Relaxed structures: P63/mmc Ti2AlN(0001) on Fm-3m MnS(100)

10 cells of Ti2AlN(0001) on 3 of MnS(100), with [5-4-10] along [01-3]; the film is strained by +3.8% and −0.2% in the plane and −0.9% along its normal. The learned potential PET-MAD placed the film on the substrate, for up to three pairs of terminations. DFT then relaxed up to 6 Å on each side of the interface, with the rest of the substrate held and the rest of the film rigid, and the same atoms of each slab alone.

The interface (20 Al, 42 Mn, 20 N, 42 S and 40 Ti atoms), relaxed in r2SCAN+rVV10:
164
Lattice="3.646 7.261 0 -7.2921 7.261 0 0 0 43.2" pbc="T T F"
S -1.824 5.382 7.015
S 1.822 5.382 7.015
S -5.47 9.01 7.015
S -1.824 9.01 7.015
S 1.822 9.01 7.015
S -1.824 12.643 7.015
Mn -0.003 3.568 7.202
Mn -3.648 7.199 7.2
Mn -0.002 7.199 7.2
Mn -3.648 10.829 7.202
Mn -0.002 10.829 7.202
Mn -3.648 14.46 7.2
Mn -1.824 5.384 9.633
Mn 1.822 5.384 9.633
Mn -5.47 9.015 9.634
Mn -1.824 9.015 9.634
Mn 1.822 9.015 9.634
Mn -1.824 12.645 9.633
S -0.001 3.567 9.718
S -3.646 7.198 9.716
S 0 7.198 9.716
S -3.646 10.828 9.718
S 0 10.828 9.718
S -3.646 14.459 9.716
Mn 0 3.568 12.29
S -1.823 5.383 12.29
S 1.823 5.383 12.29
Mn -3.646 7.199 12.29
Mn 0 7.199 12.29
S -5.469 9.014 12.29
S -1.823 9.014 12.29
S 1.823 9.014 12.29
Mn -3.646 10.829 12.29
Mn 0 10.829 12.29
S -1.823 12.644 12.29
Mn -3.646 14.46 12.29
S 0 3.584 14.863
Mn -1.823 5.399 14.863
Mn 1.823 5.399 14.863
S -3.646 7.214 14.863
S 0 7.214 14.863
Mn -5.469 9.03 14.863
Mn -1.823 9.03 14.863
Mn 1.823 9.03 14.863
S -3.646 10.845 14.863
S 0 10.845 14.863
Mn -1.823 12.66 14.863
S -3.646 14.475 14.863
Mn 0 3.599 17.436
S -1.823 5.415 17.436
S 1.823 5.415 17.436
Mn -3.646 7.23 17.436
Mn 0 7.23 17.436
S -5.469 9.045 17.436
S -1.823 9.045 17.436
S 1.823 9.045 17.436
Mn -3.646 10.86 17.436
Mn 0 10.86 17.436
S -1.823 12.676 17.436
Mn -3.646 14.491 17.436
Mn 1.832 5.383 20.011
Mn -1.814 9.013 20.011
S -0.015 10.828 20.043
S -3.661 14.459 20.043
S 0.022 3.602 20.054
Mn -1.818 5.398 20.139
S -3.624 7.233 20.054
S 0.005 7.212 20.055
Mn -5.464 9.028 20.139
Mn 1.83 9.033 20.097
S -3.641 10.843 20.055
Mn -1.816 12.663 20.097
Mn 0.027 0.124 22.494
Mn -0.091 3.553 22.508
Mn -3.618 3.755 22.495
Mn -3.737 7.184 22.508
Mn -0.007 7.262 22.528
Mn -3.653 10.892 22.529
S -1.768 5.457 22.747
S 1.766 9.017 22.73
S -5.415 9.087 22.747
S -1.881 12.648 22.73
S 1.786 5.468 23.005
S -1.86 9.099 23.006
Ti -0.077 5.199 24.794
Ti 2.087 7.337 24.806
Ti -3.723 8.83 24.794
Ti -1.559 10.968 24.806
Ti 0.672 2.243 24.895
Ti -2.239 2.98 24.889
Ti -2.974 5.874 24.895
Ti -5.885 6.611 24.889
Ti -0.813 8.07 24.994
Ti -4.459 11.701 24.994
N -1.021 1.758 25.998
N 1.137 3.946 26.019
N -1.754 4.649 26.007
N -4.667 5.389 25.998
N -2.509 7.577 26.019
N -5.4 8.28 26.007
N -0.305 9.765 26.02
N -3.951 13.395 26.021
N 0.425 6.844 26.056
N -3.221 10.475 26.056
Ti 0.172 0.547 27.159
Ti -0.544 3.464 27.156
Ti -3.474 4.178 27.159
Ti 1.634 5.639 27.178
Ti -1.278 6.34 27.177
Ti -4.19 7.094 27.156
Ti 0.932 8.54 27.175
Ti -2.012 9.269 27.178
Ti -4.924 9.97 27.177
Ti -2.714 12.171 27.175
Al 0.694 2.221 29.388
Al -2.223 2.947 29.388
Al -0.035 5.126 29.388
Al -2.952 5.852 29.388
Al -5.869 6.578 29.388
Al 2.152 7.304 29.388
Al -0.765 8.03 29.388
Al -3.681 8.756 29.388
Al -1.494 10.935 29.388
Al -4.411 11.661 29.388
Ti 0.196 0.536 31.578
Ti -0.533 3.441 31.578
Ti -3.45 4.167 31.578
Ti 1.655 5.619 31.578
Ti -1.262 6.345 31.578
Ti -4.179 7.071 31.578
Ti 0.925 8.524 31.578
Ti -1.991 9.25 31.578
Ti -4.908 9.976 31.578
Ti -2.721 12.154 31.578
N -1.021 1.751 32.715
N 1.166 3.929 32.715
N -1.75 4.655 32.715
N -4.667 5.381 32.715
N 0.437 6.833 32.715
N -2.48 7.559 32.715
N -5.396 8.286 32.715
N -0.292 9.738 32.715
N -3.209 10.464 32.715
N -3.938 13.368 32.715
Ti 0.679 2.235 33.869
Ti -2.238 2.962 33.869
Ti -0.051 5.14 33.869
Ti -2.967 5.866 33.869
Ti -5.884 6.592 33.869
Ti 2.137 7.318 33.869
Ti -0.78 8.044 33.869
Ti -3.697 8.77 33.869
Ti -1.509 10.949 33.869
Ti -4.426 11.675 33.869
Al 0.179 0.555 36.083
Al -0.55 3.46 36.083
Al -3.467 4.186 36.083
Al 1.638 5.638 36.083
Al -1.279 6.364 36.083
Al -4.196 7.09 36.083
Al 0.908 8.542 36.083
Al -2.008 9.268 36.083
Al -4.925 9.995 36.083
Al -2.738 12.173 36.083

The strained slab of P63/mmc Ti2AlN(0001) alone (20 Al, 20 N and 40 Ti atoms), relaxed in r2SCAN+rVV10:
80
Lattice="3.646 7.261 0 -7.2921 7.261 0 0 0 25.6" pbc="T T F"
Ti 0.659 2.254 7.202
Ti -2.257 2.98 7.202
Ti -0.07 5.158 7.202
Ti -2.987 5.884 7.202
Ti -5.903 6.611 7.202
Ti 2.118 7.337 7.202
Ti -0.799 8.063 7.202
Ti -3.716 8.789 7.202
Ti -1.528 10.967 7.202
Ti -4.445 11.693 7.202
N -1.042 1.768 8.307
N 1.146 3.946 8.308
N -1.771 4.672 8.308
N -4.688 5.399 8.308
N 0.416 6.851 8.307
N -2.5 7.577 8.307
N -5.417 8.303 8.308
N -0.313 9.755 8.307
N -3.229 10.481 8.307
N -3.959 13.386 8.308
Ti 0.172 0.559 9.456
Ti -0.557 3.464 9.456
Ti -3.474 4.19 9.456
Ti 1.63 5.642 9.455
Ti -1.286 6.368 9.456
Ti -4.203 7.094 9.456
Ti 0.901 8.546 9.456
Ti -2.015 9.272 9.456
Ti -4.932 9.998 9.456
Ti -2.745 12.177 9.456
Al 0.679 2.232 11.683
Al -2.238 2.958 11.683
Al -0.05 5.137 11.683
Al -2.967 5.863 11.683
Al -5.884 6.589 11.683
Al 2.137 7.315 11.683
Al -0.78 8.041 11.683
Al -3.696 8.767 11.683
Al -1.509 10.945 11.683
Al -4.426 11.671 11.683
Ti 0.181 0.547 13.873
Ti -0.548 3.452 13.873
Ti -3.465 4.178 13.873
Ti 1.64 5.63 13.873
Ti -1.277 6.356 13.873
Ti -4.194 7.082 13.873
Ti 0.91 8.534 13.873
Ti -2.006 9.261 13.873
Ti -4.923 9.987 13.873
Ti -2.736 12.165 13.873
N -1.036 1.762 15.01
N 1.151 3.94 15.01
N -1.765 4.666 15.01
N -4.682 5.392 15.01
N 0.422 6.844 15.01
N -2.495 7.57 15.01
N -5.411 8.296 15.01
N -0.307 9.749 15.01
N -3.224 10.475 15.01
N -3.953 13.379 15.01
Ti 0.664 2.246 16.164
Ti -2.253 2.972 16.164
Ti -0.066 5.151 16.164
Ti -2.982 5.877 16.164
Ti -5.899 6.603 16.164
Ti 2.122 7.329 16.164
Ti -0.795 8.055 16.164
Ti -3.712 8.781 16.164
Ti -1.524 10.959 16.164
Ti -4.441 11.685 16.164
Al 0.164 0.566 18.378
Al -0.565 3.47 18.378
Al -3.482 4.197 18.378
Al 1.623 5.649 18.378
Al -1.294 6.375 18.378
Al -4.211 7.101 18.378
Al 0.893 8.553 18.378
Al -2.023 9.279 18.378
Al -4.94 10.005 18.378
Al -2.753 12.184 18.378
